Relaxed structures: amorphous SiO2/HfO2 with an oxide layer of 50% Bi and 50% Ce

Each slab has the added oxide between SiO2 below and HfO2 above. Learned potentials melted, quenched and relaxed it. DFT then relaxed only its middle, for up to 12 steps.

A slab (Bi4Ce4Hf24O110Si24), relaxed in r2SCAN:
166
Lattice="10.5 0 0 0 10.5 0 0 0 30" pbc="T T F"
O 3.967 4.629 5.323
O 3.258 1.998 5.558
O 1.226 3.705 5.614
O 4.621 7.228 5.656
Si 2.859 3.557 5.918
O 6.643 5.344 5.986
Si 5.016 5.669 6.07
O 6.356 9.007 6.32
O 9.648 1.973 6.386
O 9.304 4.615 6.366
O 8.404 7.239 6.424
O 3.869 9.921 6.375
O 8.76 9.915 6.547
Si 10.417 3.417 6.596
Si 4.815 8.59 6.59
Si 3.644 0.997 6.805
Si 8.084 5.656 6.751
Si 7.81 8.662 6.952
Si 8.967 0.831 7.335
O 5.014 1.647 7.393
O 2.965 3.715 7.529
O 4.716 5.544 7.648
O 2.458 1.23 7.947
O 7.546 1.38 7.893
O 0.539 3.223 8.115
O 4.599 8.04 8.119
O 2.336 6.853 8.303
O 8.011 5.58 8.379
Si 6.07 1.26 8.54
Si 2.073 2.758 8.481
Si 3.93 6.607 8.545
O 9.85 0.458 8.629
O 7.625 8.585 8.585
O 5.637 10.237 8.909
O 10.43 6.488 9.103
O 0.984 8.976 9.195
Si 1.259 7.37 9.391
Si 9.078 5.735 9.617
O 5.962 2.361 9.685
Si 7.148 9.512 9.848
Si 10.303 10.018 9.829
O 2.491 2.936 9.999
O 3.98 6.138 10.062
O 9.243 4.214 10.2
O 8.768 9.743 10.416
O 6.312 4.843 10.762
O 1.717 7.076 10.933
O 0.645 0.271 11.005
Si 6.024 3.319 10.954
O 8.617 6.58 10.974
Bi 5.715 6.897 11.07
O 6.442 9.249 11.247
Si 2.988 3.145 11.51
Si 8.907 3.503 11.614
O 7.428 2.775 11.722
O 4.606 2.954 11.74
O 10.039 2.439 11.936
O 2.568 4.629 11.961
Si 2.611 6.268 12.028
Si 0.677 1.327 12.221
O 2.144 2.042 12.366
O 4.091 6.774 12.544
Si 8.452 6.191 12.568
O 9.001 4.665 12.772
O 6.887 6.448 12.944
Bi 6.409 0.87 13.273
O 1.724 6.465 13.417
O 0.312 0.652 13.632
O 9.211 7.042 13.737
O 8.219 0.223 14.299
O 6.016 2.658 14.365
Bi 7.383 8.152 14.554
O 5.296 10.032 14.556
Si 9.712 0.673 14.838
Bi 4.696 5.672 14.752
Ce 0.585 5.732 14.944
O 9.691 2.122 15.572
O 6.746 6.247 15.61
O 4.313 7.476 15.72
O 10.259 10.053 15.894
Si 5.782 2.641 15.971
O 2.731 5.39 16.005
Si 4.749 10.311 16.063
O 0.832 7.332 16.172
O 4.752 1.421 16.274
O 8.414 8.129 16.413
O 4.934 3.971 16.486
O 3.198 9.903 16.482
O 7.192 2.505 16.707
O 1.859 2.841 16.667
O 9.823 5.016 16.761
Ce 2.741 7.626 17.086
O 5.764 9.66 17.134
Hf 7.859 6.3 17.252
Ce 1.75 0.955 17.427
Hf 9.03 2.702 17.411
Hf 3.187 4.036 17.63
Hf 9.546 9.302 17.649
O 9.973 0.901 17.978
O 8.078 4.557 18.362
O 0.883 8.995 18.424
O 3.49 2.14 18.493
O 1.976 5.632 18.516
O 9.377 7.173 18.524
O 6.787 7.196 18.641
Hf 10.497 5.39 18.708
O 0.201 3.356 18.88
O 4.241 7.887 18.868
Hf 5.891 9.204 19.045
O 7.994 2.16 19.206
O 7.967 9.633 19.173
O 4.33 4.353 19.433
O 1.78 0.572 19.753
O 5.687 0.488 20.02
Hf 4.389 2.293 20.281
Hf 7.856 4.017 20.305
O 9.321 5.515 20.444
Ce 4.645 6.369 20.381
Hf 8.104 7.205 20.382
Hf 0.68 2.091 20.505
Hf 0.919 9.329 20.454
Hf 7.931 0.8 20.554
O 9.899 0.421 20.75
O 6.633 5.615 20.678
O 6.202 8.207 20.929
O 2.554 2.87 21.004
O 6.196 2.954 20.998
O 9.679 8.312 21.001
O 2.502 8.374 21.01
O 9.423 2.957 21.11
O 0.864 1.696 22.625
O 4.369 1.697 22.63
O 7.865 1.699 22.628
O 0.867 6.946 22.626
O 4.368 6.947 22.628
O 7.862 6.947 22.63
O 0.868 4.222 22.821
O 4.37 4.224 22.821
O 7.863 4.225 22.823
O 0.866 9.474 22.821
O 4.369 9.473 22.822
O 7.864 9.475 22.82
Hf 2.619 3.108 23.108
Hf 6.116 3.107 23.113
Hf 9.615 3.108 23.11
Hf 2.617 8.359 23.107
Hf 6.117 8.357 23.111
Hf 9.616 8.359 23.11
Hf 0.867 0.446 24.21
Hf 4.369 0.443 24.213
Hf 7.867 0.444 24.212
Hf 0.868 5.694 24.209
Hf 4.368 5.693 24.212
Hf 7.865 5.693 24.214
O 2.613 1.739 24.582
O 6.12 1.738 24.588
O 9.619 1.738 24.585
O 2.62 4.546 24.636
O 6.115 4.543 24.643
O 9.616 4.544 24.636
O 2.614 6.988 24.579
O 6.117 6.987 24.586
O 9.618 6.985 24.58
O 2.619 9.798 24.634
O 6.117 9.795 24.639
O 9.616 9.796 24.636

A slab (Bi4Ce4Hf24O110Si24), relaxed in r2SCAN:
166
Lattice="10.5 0 0 0 10.5 0 0 0 30" pbc="T T F"
O 2.502 4.258 5.292
O 5.231 5.897 5.514
O 10.445 3.09 5.71
Si 3.899 4.96 5.942
O 7.493 2.953 6.136
O 7.966 6.501 6.171
Si 1.437 3.488 6.305
O 4.702 3.563 6.269
Si 9.06 3.06 6.651
Si 6.396 6.218 6.658
O 0.376 6.528 6.684
O 3.147 6.063 6.914
O 2.119 2.193 6.969
Si 6.14 3.351 7.018
Si 9.309 6.097 7.054
O 9.16 4.525 7.295
O 5.918 7.503 7.514
O 6.425 4.864 7.595
Si 1.668 5.991 7.604
O 9.197 1.808 7.684
O 1.319 4.409 7.665
O 5.834 2.175 8.088
O 3.481 0.656 8.334
O 5.696 10.062 8.252
Si 2.323 1.757 8.522
O 9.209 6.753 8.502
Si 6.169 8.598 8.674
Si 5.029 0.92 8.752
O 7.749 8.847 8.865
O 0.892 1.212 9.043
O 1.892 6.64 9.084
Si 9.854 1.72 9.167
O 2.984 2.749 9.664
Si 8.696 7.758 9.652
O 8.881 0.594 9.804
O 5.416 8.079 9.975
O 9.922 2.922 10.237
O 4.955 1.161 10.352
Bi 5.254 5.096 10.489
O 9.705 8.705 10.494
Si 2.28 6.65 10.658
O 7.941 6.812 10.756
Si 3.878 2.231 10.957
O 3.133 5.328 10.953
O 3.128 7.981 11.113
Si 9.088 10.134 11.07
Si 4.725 8.012 11.447
O 0.96 6.631 11.58
O 4.742 3.398 11.662
O 7.006 4.565 11.771
O 7.666 9.764 11.775
Si 7.992 5.797 12.029
O 5.181 6.568 12.022
O 10.088 0.321 12.126
O 2.847 1.66 12.068
O 9.471 5.152 12.216
Ce 10.361 2.543 12.388
O 5.209 9.145 12.456
Si 0.373 5.744 12.806
O 6.084 1.032 12.959
Si 6.527 9.987 12.954
O 1.232 4.425 13.156
O 8.642 2.594 13.331
O 7.657 6.576 13.436
Si 2.921 1.759 13.708
Ce 6.487 2.966 13.651
Bi 3.471 5.228 13.79
Bi 9.606 8.637 13.837
O 0.157 6.713 14.061
O 1.351 1.72 14.22
O 3.679 3.134 14.176
O 3.529 0.453 14.433
O 5.582 5.161 14.397
O 7.168 9.485 14.35
O 1 9.159 14.554
Si 6.917 5.994 14.807
O 7.859 4.723 15.286
O 6.089 2.354 15.536
Hf 1.843 0.059 15.595
O 2.782 5.682 15.907
O 6.804 7.086 15.939
O 9.231 8.365 15.896
O 10.32 5.081 16.217
O 9.204 2.696 16.284
Si 8.933 4.299 16.433
Ce 0.608 7.287 16.529
Hf 7.169 9.047 16.463
Bi 1.553 3.392 16.584
O 5.404 9.918 16.559
Hf 4.935 1.279 16.688
O 2.942 1.521 16.703
O 0.332 0.875 16.909
O 8.169 0.278 16.964
O 1.683 9.237 17.134
Si 9.286 1.364 17.217
Si 3.432 5.721 17.446
O 4.979 6.016 17.658
O 3.182 4.144 17.897
O 8.358 4.459 17.941
O 2.502 6.83 18.197
O 10.119 7.203 18.308
O 5.712 1.808 18.391
O 0.734 3.919 18.518
O 6.766 8.346 18.48
O 9.463 1.81 18.819
Hf 1.066 10.363 18.75
Ce 6.703 5.83 18.886
O 2.283 1.59 19.205
O 9.767 9.628 19.424
O 2.598 9.44 19.643
Hf 9.561 3.925 19.715
Hf 2.443 3.67 19.845
O 6.153 4.201 19.784
O 8.845 5.712 20.143
Hf 2.765 7.366 20.25
Hf 9.595 7.63 20.187
Hf 6.205 9.204 20.201
Hf 6.067 2.096 20.259
O 3.091 5.432 20.302
O 7.388 0.351 20.394
O 4.893 0.259 20.477
Hf 9.325 0.827 20.656
O 0.813 0.446 20.837
Hf 2.966 0.649 20.794
O 8.172 2.779 20.828
O 4.085 2.696 20.862
O 0.705 3.411 20.932
O 0.912 7.833 20.939
O 4.556 8.088 20.856
O 7.823 8.255 20.972
O 2.614 1.671 22.581
O 6.117 1.674 22.58
O 9.617 1.671 22.581
O 2.616 6.922 22.584
O 6.119 6.923 22.583
O 9.618 6.922 22.583
O 2.621 4.198 22.777
O 6.122 4.2 22.775
O 9.623 4.199 22.777
O 2.62 9.447 22.777
O 6.121 9.449 22.774
O 9.621 9.447 22.777
Hf 0.871 3.083 23.067
Hf 4.371 3.085 23.064
Hf 7.871 3.085 23.065
Hf 0.87 8.334 23.069
Hf 4.37 8.335 23.066
Hf 7.87 8.335 23.067
Hf 2.621 0.42 24.165
Hf 6.122 0.421 24.163
Hf 9.621 0.42 24.165
Hf 2.623 5.668 24.167
Hf 6.123 5.67 24.166
Hf 9.623 5.67 24.167
O 0.867 1.713 24.54
O 4.368 1.714 24.536
O 7.868 1.714 24.536
O 0.868 6.963 24.542
O 4.369 6.964 24.539
O 7.871 6.964 24.54
O 0.874 4.521 24.592
O 4.374 4.523 24.591
O 7.872 4.523 24.59
O 0.872 9.772 24.591
O 4.373 9.773 24.59
O 7.871 9.773 24.59

A slab (Bi4Ce4Hf24O110Si24), relaxed in r2SCAN:
166
Lattice="10.5 0 0 0 10.5 0 0 0 29" pbc="T T F"
O 4.016 4.548 5.042
O 9.2 5.596 5.114
O 5.059 8.904 5.123
O 6.581 5.103 5.248
O 1.372 5.433 5.161
O 3.246 7.139 5.221
O 7.426 7.683 5.287
O 5.934 2.507 5.406
O 7.062 10.428 5.36
O 8.515 2.015 5.509
O 2.529 9.743 5.5
Si 2.9 5.617 5.629
O 0.161 3.307 5.682
Si 5.436 4.038 5.713
Si 7.759 6.128 5.696
O 0.315 0.647 5.812
Si 0.003 4.905 5.835
Si 3.629 8.592 5.793
Si 6.535 8.962 5.789
Si 7.073 1.446 5.939
Si 9.963 1.967 6.212
Si 1.467 10.311 6.585
O 5.168 4.098 7.329
O 2.956 5.472 7.255
O 7.894 6.068 7.307
O 0.84 8.974 7.303
O 10.377 5.223 7.434
O 3.792 8.636 7.429
O 6.391 8.9 7.428
O 7.075 1.338 7.558
O 2.117 0.875 7.658
O 9.82 1.981 7.832
O 5.305 6.587 7.788
O 4.625 1.343 8.137
Si 4.356 5.309 8.053
Si 5.158 8.145 8.17
Si 9.157 5.873 8.287
O 9.257 9.901 8.464
Si 10.367 8.745 8.575
Si 3.21 1.17 8.838
O 9.653 7.317 8.77
Si 9.173 0.957 8.935
Si 6.256 1.566 9.002
O 6.406 3.195 9.395
O 8.724 4.853 9.502
O 4.069 5.312 9.638
O 7.818 1.206 9.728
O 5.101 8.347 9.768
O 2.973 10.395 9.842
O 2.988 2.465 9.863
O 0.774 8.833 9.909
O 10.312 1.082 10.139
Si 7.435 4.08 10.253
O 5.541 0.857 10.351
Si 1.981 9.503 10.705
O 6.5 5.278 10.836
Si 4.905 5.334 11.031
Si 4.531 8.267 11.277
Si 3.273 2.781 11.439
O 2.908 8.38 11.394
O 8.186 3.359 11.495
Si 10.23 0.448 11.606
O 4.317 4.014 11.782
Si 5.34 0.64 11.914
Ce 10.251 3.965 11.88
O 4.725 6.746 11.855
O 9.029 9.887 11.901
O 1.222 10.329 11.909
O 3.886 1.438 12.215
O 1.877 3.102 12.178
O 5.165 9.488 12.172
O 10.068 5.862 12.464
O 10.109 1.667 12.65
O 6.422 1.251 12.932
O 7.655 7.759 13.182
Si 8.678 9.011 13.235
O 9.284 3.819 13.928
Ce 1.965 1.218 14.031
Ce 8.25 1.881 13.962
O 10.021 8.516 13.978
Bi 8.909 6.094 14.335
O 2.781 9.749 14.395
O 8.073 10.049 14.41
Bi 2.146 7.859 14.633
O 6.721 5.771 14.776
O 0.054 0.72 15.136
O 2.962 2.431 15.158
Ce 6.112 8.073 15.191
Bi 5.546 4.141 15.455
O 7.132 2.732 15.588
O 4.136 7.506 15.71
Hf 9.598 9.61 15.887
O 8.028 7.913 15.979
O 0.707 8.265 16.116
O 8.83 0.629 17.197
Bi 0.83 2.308 17.497
O 5.922 8.84 17.465
O 2.627 0.965 17.628
O 5.814 1.084 17.648
O 9.203 3.467 17.634
O 5.748 3.666 17.556
O 2.402 6.295 17.622
O 6.005 6.354 17.585
O 2.661 3.583 17.699
O 9.473 6.283 17.669
Hf 7.595 2.195 17.84
O 9.472 8.797 17.832
O 2.511 8.758 17.859
Hf 4.134 7.465 17.963
Hf 7.761 7.414 18.058
Hf 0.749 7.485 18.094
Hf 4.148 2.167 18.155
O 0.549 0.755 19.08
Hf 9.444 4.798 19.144
Hf 2.421 4.896 19.191
Hf 5.941 4.932 19.222
Hf 5.899 10.134 19.165
Hf 2.393 10.17 19.214
Hf 9.331 10.229 19.236
O 7.643 0.832 19.448
O 4.193 6.015 19.396
O 0.692 3.481 19.523
O 0.68 5.984 19.487
O 7.704 5.981 19.48
O 4.18 0.754 19.6
O 7.536 3.452 19.57
O 4.321 8.713 19.619
O 7.617 8.75 19.613
O 4.256 3.488 19.703
O 0.691 8.779 19.701
O 2.43 4.629 21.308
O 5.932 4.63 21.308
O 9.43 4.629 21.307
O 2.429 9.881 21.32
O 5.931 9.88 21.317
O 9.428 9.881 21.323
O 2.43 2.1 21.507
O 5.927 2.102 21.508
O 9.428 2.102 21.509
O 2.43 7.355 21.512
O 5.928 7.354 21.511
O 9.43 7.354 21.512
Hf 0.68 3.215 21.789
Hf 4.179 3.215 21.791
Hf 7.678 3.216 21.79
Hf 0.68 8.469 21.804
Hf 4.18 8.467 21.802
Hf 7.679 8.468 21.803
Hf 2.429 0.632 22.902
Hf 5.929 0.63 22.901
Hf 9.428 0.633 22.903
Hf 2.429 5.877 22.894
Hf 5.928 5.877 22.894
Hf 9.428 5.876 22.894
O 0.679 1.777 23.319
O 4.177 1.775 23.322
O 7.677 1.777 23.32
O 0.679 4.581 23.264
O 4.18 4.581 23.265
O 7.682 4.582 23.264
O 0.679 7.021 23.323
O 4.178 7.021 23.324
O 7.677 7.022 23.323
O 0.68 9.835 23.279
O 4.183 9.833 23.276
O 7.677 9.835 23.279

A slab (Bi4Ce4Hf24O110Si24), relaxed in r2SCAN:
166
Lattice="10.5 0 0 0 10.5 0 0 0 30" pbc="T T F"
O 6.726 3.791 5.435
O 4.233 2.712 5.505
O 1.91 1.123 5.894
O 9.252 4.657 5.931
Si 5.255 3.833 6.12
O 4.84 5.424 6.099
O 0.233 6.815 6.248
O 0.331 9.541 6.27
Si 3.357 1.663 6.421
Si 7.985 3.82 6.463
O 4.16 0.255 6.649
O 8.543 8.26 6.723
O 8.288 2.269 6.781
Si 10.364 5.351 6.886
Si 10.164 8.204 6.883
Si 1.011 0.326 6.996
O 1.026 4.237 7.029
O 6.202 9.382 7.123
O 4.175 7.852 7.255
Si 4.406 6.244 7.464
Si 4.647 9.438 7.502
O 10.489 1.35 7.701
O 2.946 2.609 7.702
O 5.408 3.419 7.717
Si 7.622 9.087 7.776
O 7.623 4.59 7.853
O 3.037 5.492 7.855
Si 8.918 1.454 8.019
Si 2.288 4.052 8.03
O 8.337 10.475 8.113
O 1.908 10.267 8.22
O 9.9 5.67 8.418
O 10.433 8.205 8.497
Si 6.268 4.406 8.706
O 5.475 5.844 8.673
O 4.267 9.809 9.043
O 7.386 8.302 9.162
O 8.599 2.178 9.417
Si 10.288 6.881 9.424
Si 2.801 10.344 9.544
O 2.162 3.825 9.638
O 3.071 1.289 10.214
O 6.587 3.863 10.169
O 1.162 6.603 10.196
O 9.118 7.006 10.539
Si 7.499 2.48 10.582
O 2.142 9.387 10.641
Si 7.907 8.09 10.684
O 6.486 1.276 10.816
Si 2.737 2.806 10.791
O 8.563 9.455 11.278
O 3.412 5.999 11.374
O 4.082 3.231 11.575
Si 1.85 6.335 11.642
O 6.695 7.57 11.604
O 1.458 2.615 11.778
Ce 5.421 5.625 11.83
O 8.173 3.01 11.924
Si 1.852 9.27 12.247
Ce 5.033 0.626 12.307
O 1.049 5.156 12.409
O 1.816 7.677 12.554
O 0.364 9.77 12.636
Si 9.24 9.792 12.722
Si 1.031 3.624 12.979
O 2.987 10.168 12.954
O 8.909 0.816 13.11
O 6.77 5.524 13.247
Si 8.72 2.41 13.341
O 10.094 3.219 13.587
O 5.662 9.831 13.692
O 4.771 7.06 13.767
O 8.664 8.741 13.823
O 4.417 1.699 14.103
O 2.053 3.487 14.207
Ce 6.871 7.546 14.271
Bi 4.089 3.798 14.379
O 7.692 2.594 14.537
O 2.834 5.97 15.048
Si 3.828 7.24 15.119
O 3.01 8.609 15.14
Hf 3.64 0.027 15.153
O 1.919 0.449 15.897
O 7.45 6.221 15.899
Bi 0.511 9.398 15.886
O 3.664 3.532 16.349
Bi 7.237 1.558 16.397
O 4.839 7.209 16.376
Bi 1.507 5.179 16.482
O 4.929 0.169 16.604
O 9.513 0.208 16.626
O 6.535 3.685 16.665
O 0.321 6.96 16.724
Si 7.146 5.137 17.037
O 8.443 5.016 18.047
O 3.042 5.634 18.076
O 6.031 5.628 18.208
O 8.493 2.016 18.301
Ce 4.496 3.538 18.27
O 3.365 8.906 18.317
O 0.687 9.072 18.279
O 3.332 1.714 18.425
O 5.934 1.722 18.411
O 8.694 8.838 18.444
O 0.524 1.96 18.548
Hf 4.559 7.272 18.506
O 5.911 8.845 18.527
Hf 9.986 7.263 18.576
Hf 4.594 0.069 18.676
Hf 9.777 0.197 18.656
O 0.433 5.259 18.674
Hf 9.799 3.56 18.965
Hf 7.289 8.806 19.947
Hf 2.033 8.932 19.928
Hf 1.994 1.843 19.965
Hf 7.161 1.871 20.004
O 3.043 3.708 19.985
Hf 2.008 5.436 19.984
Hf 7.164 5.369 20.024
O 8.416 6.941 19.992
O 8.337 0.171 20.109
O 3.172 7.131 20.117
O 3.141 0.086 20.252
O 8.379 3.643 20.336
O 5.846 3.659 20.321
O 0.617 7.257 20.299
O 0.595 0.107 20.38
O 5.841 0.146 20.421
O 5.851 7.04 20.379
O 0.596 3.58 20.515
O 1.743 1.882 22.083
O 6.993 1.885 22.082
O 1.74 5.372 22.084
O 6.992 5.375 22.084
O 1.739 8.873 22.08
O 6.989 8.878 22.078
O 4.465 1.875 22.282
O 9.714 1.876 22.276
O 4.463 5.373 22.283
O 9.713 5.375 22.28
O 4.46 8.871 22.276
O 9.712 8.876 22.27
Hf 0.326 0.126 22.562
Hf 5.574 0.123 22.564
Hf 0.329 3.626 22.566
Hf 5.58 3.625 22.57
Hf 0.326 7.125 22.563
Hf 5.575 7.123 22.566
Hf 2.99 1.872 23.67
Hf 8.241 1.874 23.666
Hf 2.989 5.37 23.671
Hf 8.241 5.375 23.669
Hf 2.988 8.869 23.667
Hf 8.24 8.875 23.662
O 1.692 0.126 24.036
O 6.944 0.129 24.035
O 1.696 3.625 24.044
O 6.947 3.628 24.045
O 1.692 7.122 24.039
O 6.944 7.129 24.037
O 4.133 0.117 24.089
O 9.385 0.123 24.087
O 4.138 3.621 24.096
O 9.388 3.623 24.09
O 4.134 7.122 24.094
O 9.385 7.128 24.088

A slab (Bi4Ce4Hf24O110Si24), relaxed in r2SCAN:
166
Lattice="10.5 0 0 0 10.5 0 0 0 30" pbc="T T F"
O 2.177 1.953 5.183
O 4.917 3.121 5.445
O 10.025 1.533 5.601
O 7.594 2.522 5.697
O 1.139 9.95 5.703
O 7.888 10.375 5.83
Si 1.027 1.058 5.961
Si 3.613 2.255 5.956
O 4.228 0.771 6.13
Si 8.544 1.323 6.245
O 7.317 7.693 6.227
Si 6.32 3.353 6.282
O 6.665 4.953 6.289
O 0.892 7.412 6.441
O 9.104 5.886 6.562
O 3.289 8.769 6.581
Si 1.653 8.799 6.75
O 0.946 4.78 6.784
Si 7.343 9.203 6.83
Si 7.544 6.204 6.869
Si 0.102 6.146 7.091
Si 4.272 9.977 7.099
O 5.803 9.532 7.222
O 3.107 3.1 7.256
O 1.308 1.248 7.566
O 6.145 2.661 7.76
Si 2.081 4.221 7.791
O 8.712 1.345 7.89
O 3.034 5.487 8.147
O 8.376 9.32 8.11
O 1.35 9.315 8.291
O 7.179 6.339 8.448
O 3.615 0.023 8.484
Si 2.012 0.276 8.678
O 10.498 6.438 8.671
Si 8.544 0.18 9.014
Si 6.219 2.14 9.335
O 1.52 3.839 9.318
O 5.25 4.711 9.301
Si 3.949 5.685 9.437
O 7.017 0.713 9.473
O 4.885 7.026 9.612
Si 6.202 6.018 9.665
O 8.995 4.818 9.899
O 4.728 1.971 10.055
Si 9.901 6.133 10.109
O 2.175 0.804 10.204
O 7.105 3.08 10.31
O 9.357 10.175 10.297
O 9.23 7.472 10.656
Si 3.706 0.959 10.847
Si 1.722 4.551 10.795
O 3.112 5.393 10.78
Si 7.896 4.298 10.983
O 7.072 8.91 10.977
O 6.924 5.64 11.061
O 0.597 5.681 11.116
Si 8.692 8.904 11.178
O 4.603 10.162 11.192
Si 5.741 9.2 11.906
O 1.771 3.576 12.059
O 8.706 3.922 12.291
O 5.067 7.814 12.272
O 3.316 1.564 12.35
O 9.153 9.089 12.687
O 5.758 3.565 13.117
Si 2.269 2.547 13.234
O 6.274 10.035 13.206
O 8.192 1.494 13.413
Ce 5.624 1.78 13.465
O 0.836 1.998 13.8
Hf 9.491 2.996 13.835
Bi 4.504 6.548 13.833
Bi 0.842 6.763 14.136
O 10.155 4.896 14.428
O 3.087 8.091 14.368
Ce 8.354 10.047 14.415
O 3.181 2.937 14.515
O 2.441 5.473 14.476
O 8.855 7.428 15.19
O 0.065 9.805 15.244
O 8.091 3.7 15.286
O 4.313 0.374 15.489
O 6.593 1.443 15.538
O 5.668 7.766 15.476
O 9.282 1.627 15.824
Hf 8.971 5.579 15.958
Si 7.843 2.324 16.138
Bi 3.846 8.939 16.125
Hf 2.851 4.377 16.163
O 0.524 6.753 16.276
Ce 1.019 0.977 16.404
O 4.353 5.861 16.424
O 1.181 3.226 16.576
O 8.144 9.583 16.569
O 7.052 5.671 16.694
Si 5.762 6.62 16.722
Hf 9.964 8.454 16.706
Hf 5.064 1.475 17.123
O 4.206 3.278 17.241
O 7.17 2.482 17.599
O 9.454 4.726 17.732
O 0.677 9.671 17.784
O 3.262 0.763 17.877
O 5.827 7.598 18.035
O 2.278 4.858 18.151
O 0.313 1.655 18.304
O 8.881 7.688 18.256
O 5.68 10.464 18.339
Hf 7.362 9.36 18.449
Hf 0.542 3.667 18.551
Ce 7.549 4.157 19.024
O 5.544 5.094 19.074
Hf 3.793 4.009 19.31
O 8.701 10.484 19.258
O 4.986 2.242 19.636
Hf 0.119 0.125 19.677
Hf 3.966 0.196 19.694
O 9.259 3.121 19.802
O 2.015 2.937 19.857
O 4.254 8.66 20.048
Hf 5.557 7.064 20.058
O 2.11 10.083 20.051
Bi 2.05 7.837 20.173
O 7.161 8.406 20.226
Hf 9.08 7.365 20.258
O 0.039 5.918 20.448
O 3.717 5.953 20.481
O 7.448 5.968 20.475
O -0.001 8.723 20.508
O 7.188 3.622 21.322
O 3.805 3.605 21.464
O 0.151 1.033 21.557
O 3.819 1.021 21.623
O 7.215 1.187 21.723
O 0.251 3.506 21.781
Hf 5.547 2.486 21.86
Hf 8.952 2.603 21.879
Hf 1.996 2.655 21.92
O 1.979 7.007 22.274
O 5.481 7.006 22.268
O 8.994 7.003 22.273
Hf 0.251 5.469 22.472
Hf 3.751 5.473 22.471
Hf 7.256 5.47 22.47
O 5.49 9.579 22.939
O 2 4.484 22.969
O 5.501 4.486 22.968
O 9 4.48 22.978
O 1.984 9.577 22.95
O 8.984 9.573 22.953
Hf 0.23 0.176 23.498
Hf 3.731 0.178 23.488
Hf 7.233 0.178 23.499
O 1.99 1.514 23.653
O 5.489 1.514 23.655
O 8.991 1.51 23.671
Hf 1.987 7.909 24.079
Hf 5.488 7.914 24.074
Hf 8.99 7.906 24.081
O 0.241 6.655 24.217
O 3.741 6.659 24.211
O 7.241 6.661 24.208
O 0.236 9.096 24.799
O 3.743 9.1 24.791
O 7.23 9.099 24.799
